Relaxed surfaces of SbGePd4Ca4 (C2/m)

Miller indices refer to the conventional cell with roughly a = 7.2 Å, b = 8.5 Å, c = 7.2 Å, beta = 104.2°. A slab's termination, or an adsorbate's site, needn't be the most stable one. Unless it was free, the lattice is the bulk crystal's, which may come from another functional.

A (110) slab (8 Ca, 2 Ge, 8 Pd and 2 Sb atoms), relaxed in RPBE with the first 13 atoms held:
20
Lattice="5.7895 0 0 -1.0807 7.2131 0 0 0 24.7217" pbc="T T F"
Pd 2.87 1.701 6.461
Ca 0.207 6.161 6.649
Ge 2.922 4.157 6.942
Ca -0.01 2.389 7.191
Pd 3.067 6.629 7.426
Pd 4.518 4.532 8.908
Ca 2.988 1.873 9.363
Sb 0 0 9.651
Ca 1.72 5.34 9.94
Pd 0.191 2.681 10.395
Pd 1.65 0.56 11.827
Ca 4.746 4.926 12.142
Ge 1.756 3.083 12.435
Ca 4.557 1.191 12.723
Pd 1.869 5.613 13.101
Pd 3.269 3.485 14.456
Ca 1.772 0.66 14.883
Ca 0.459 4.106 15.41
Sb 3.536 6.043 15.373
Pd 4.7 1.5 15.627

A (110) slab with H added as an adsorbate (8 Ca, 2 Ge, 1 H, 8 Pd and 2 Sb atoms), relaxed in RPBE with the first 13 atoms held:
21
Lattice="5.7895 0 0 -1.0807 7.2131 0 0 0 24.7217" pbc="T T F"
Pd 2.87 1.701 6.461
Ca 0.207 6.161 6.649
Ge 2.922 4.157 6.942
Ca -0.01 2.389 7.191
Pd 3.067 6.629 7.426
Pd 4.518 4.532 8.908
Ca 2.988 1.873 9.363
Sb 0 0 9.651
Ca 1.72 5.34 9.94
Pd 0.191 2.681 10.395
Pd 1.65 0.56 11.827
Ca 4.746 4.926 12.142
Ge 1.756 3.083 12.435
Ca 4.548 1.225 12.72
Pd 1.902 5.59 13.117
Pd 3.15 3.511 14.563
Ca 1.803 0.63 14.851
Sb 3.686 6.142 15.23
Ca 0.368 4.063 15.417
Pd 4.608 1.49 15.736
H 4.017 3.053 16.116

A (110) slab with H added as an adsorbate (8 Ca, 2 Ge, 1 H, 8 Pd and 2 Sb atoms), relaxed in RPBE with the first 12 atoms held:
21
Lattice="5.7895 0 0 -1.0807 7.2131 0 0 0 24.7217" pbc="T T F"
Pd 4.694 1.512 6.586
Ca 0.459 4.116 6.817
Sb 3.536 6.063 6.882
Ca 1.772 0.663 7.348
Pd 3.263 3.5 7.765
Pd 1.862 5.607 9.179
Ca 4.556 1.241 9.494
Ge 1.756 3.083 9.787
Ca 4.746 4.926 10.079
Pd 1.65 0.56 10.395
Pd 0.191 2.681 11.827
Ca 1.72 5.34 12.282
Sb -1.055 7.208 12.651
Ca 3.006 1.86 12.838
Pd 4.545 4.56 13.33
Pd 3.179 6.541 14.925
Ca 0.012 2.396 15.015
Ge 2.896 4.052 15.195
Ca 0.294 6.144 15.585
Pd 2.935 1.671 15.832
H 3.427 0.038 16.337

A (110) slab with H added as an adsorbate (8 Ca, 2 Ge, 1 H, 8 Pd and 2 Sb atoms), relaxed in RPBE with the first 12 atoms held:
21
Lattice="5.7895 0 0 -1.0807 7.2131 0 0 0 24.7217" pbc="T T F"
Pd 4.694 1.512 6.586
Ca 0.459 4.116 6.817
Sb 3.536 6.063 6.882
Ca 1.772 0.663 7.348
Pd 3.263 3.5 7.765
Pd 1.862 5.607 9.179
Ca 4.556 1.241 9.494
Ge 1.756 3.083 9.787
Ca 4.746 4.926 10.079
Pd 1.65 0.56 10.395
Pd 0.191 2.681 11.827
Ca 1.72 5.34 12.282
Sb 5.737 0.014 12.585
Ca 2.94 1.871 12.889
Pd 4.604 4.555 13.283
Pd 3.044 6.595 14.766
Ca -0.13 2.255 15.158
Ge 3.061 4.118 15.267
Ca 0.215 6.08 15.64
Pd 2.634 1.741 15.85
H 1.283 0.907 16.605

A (110) slab with CO added as an adsorbate (1 C, 8 Ca, 2 Ge, 1 O, 8 Pd and 2 Sb atoms), relaxed in RPBE with the first 12 atoms held:
22
Lattice="5.7895 0 0 -1.0807 7.2131 0 0 0 24.7217" pbc="T T F"
Pd 4.694 1.512 6.586
Ca 0.459 4.116 6.817
Sb 3.536 6.063 6.882
Ca 1.772 0.663 7.348
Pd 3.263 3.5 7.765
Pd 1.862 5.607 9.179
Ca 4.556 1.241 9.494
Ge 1.756 3.083 9.787
Ca 4.746 4.926 10.079
Pd 1.65 0.56 10.395
Pd 0.191 2.681 11.827
Ca 1.72 5.34 12.282
Sb 0.025 0.002 12.677
Ca 3.017 1.882 12.782
Pd 4.536 4.569 13.366
Ca 0.033 2.419 14.989
Pd 3.236 6.524 15.107
Ge 2.782 4.016 15.155
Ca 0.322 6.109 15.647
Pd 3.032 1.654 15.882
C 3.842 0.123 16.921
O 2.977 7.114 18.071

A (110) slab with CO added as an adsorbate (1 C, 8 Ca, 2 Ge, 1 O, 8 Pd and 2 Sb atoms), relaxed in RPBE with the first 12 atoms held:
22
Lattice="5.7895 0 0 -1.0807 7.2131 0 0 0 24.7217" pbc="T T F"
Pd 4.694 1.512 6.586
Ca 0.459 4.116 6.817
Sb 3.536 6.063 6.882
Ca 1.772 0.663 7.348
Pd 3.263 3.5 7.765
Pd 1.862 5.607 9.179
Ca 4.556 1.241 9.494
Ge 1.756 3.083 9.787
Ca 4.746 4.926 10.079
Pd 1.65 0.56 10.395
Pd 0.191 2.681 11.827
Ca 1.72 5.34 12.282
Sb 0.07 0.025 12.708
Ca 3.038 1.887 12.8
Pd 4.513 4.587 13.338
Ca 0.085 2.537 14.943
Pd 3.173 6.49 14.987
Ge 2.806 4.005 15.209
Ca 0.302 6.261 15.853
Pd 3.211 1.694 15.954
C 4.562 0.397 16.63
O 5.538 0.291 17.364

A (110) slab with CO added as an adsorbate (1 C, 8 Ca, 2 Ge, 1 O, 8 Pd and 2 Sb atoms), relaxed in RPBE with the first 13 atoms held:
22
Lattice="5.7895 0 0 -1.0807 7.2131 0 0 0 24.7217" pbc="T T F"
Pd 2.87 1.701 6.461
Ca 0.207 6.161 6.649
Ge 2.922 4.157 6.942
Ca -0.01 2.389 7.191
Pd 3.067 6.629 7.426
Pd 4.518 4.532 8.908
Ca 2.988 1.873 9.363
Sb 0 0 9.651
Ca 1.72 5.34 9.94
Pd 0.191 2.681 10.395
Pd 1.65 0.56 11.827
Ca 4.746 4.926 12.142
Ge 1.756 3.083 12.435
Ca 4.54 1.206 12.686
Pd 1.909 5.603 13.143
Pd 3.068 3.53 14.591
Ca 1.758 0.578 14.786
Sb 3.738 6.237 15.272
Ca 0.332 4.043 15.779
Pd 4.35 1.538 15.947
C 3 2.886 16.505
O 2.162 3.114 17.359

A (110) slab (8 Ca, 2 Ge, 8 Pd and 2 Sb atoms), relaxed in RPBE with the first 12 atoms held:
20
Lattice="5.7895 0 0 -1.0807 7.2131 0 0 0 24.7217" pbc="T T F"
Pd 4.694 1.512 6.586
Ca 0.459 4.116 6.817
Sb 3.536 6.063 6.882
Ca 1.772 0.663 7.348
Pd 3.263 3.5 7.765
Pd 1.862 5.607 9.179
Ca 4.556 1.241 9.494
Ge 1.756 3.083 9.787
Ca 4.746 4.926 10.079
Pd 1.65 0.56 10.395
Pd 0.191 2.681 11.827
Ca 1.72 5.34 12.282
Sb 5.755 0.001 12.596
Ca 2.98 1.873 12.862
Pd 4.558 4.555 13.328
Pd 3.056 6.629 14.811
Ca -0.005 2.382 15.04
Ge 2.955 4.159 15.297
Ca 0.204 6.153 15.588
Pd 2.874 1.701 15.77
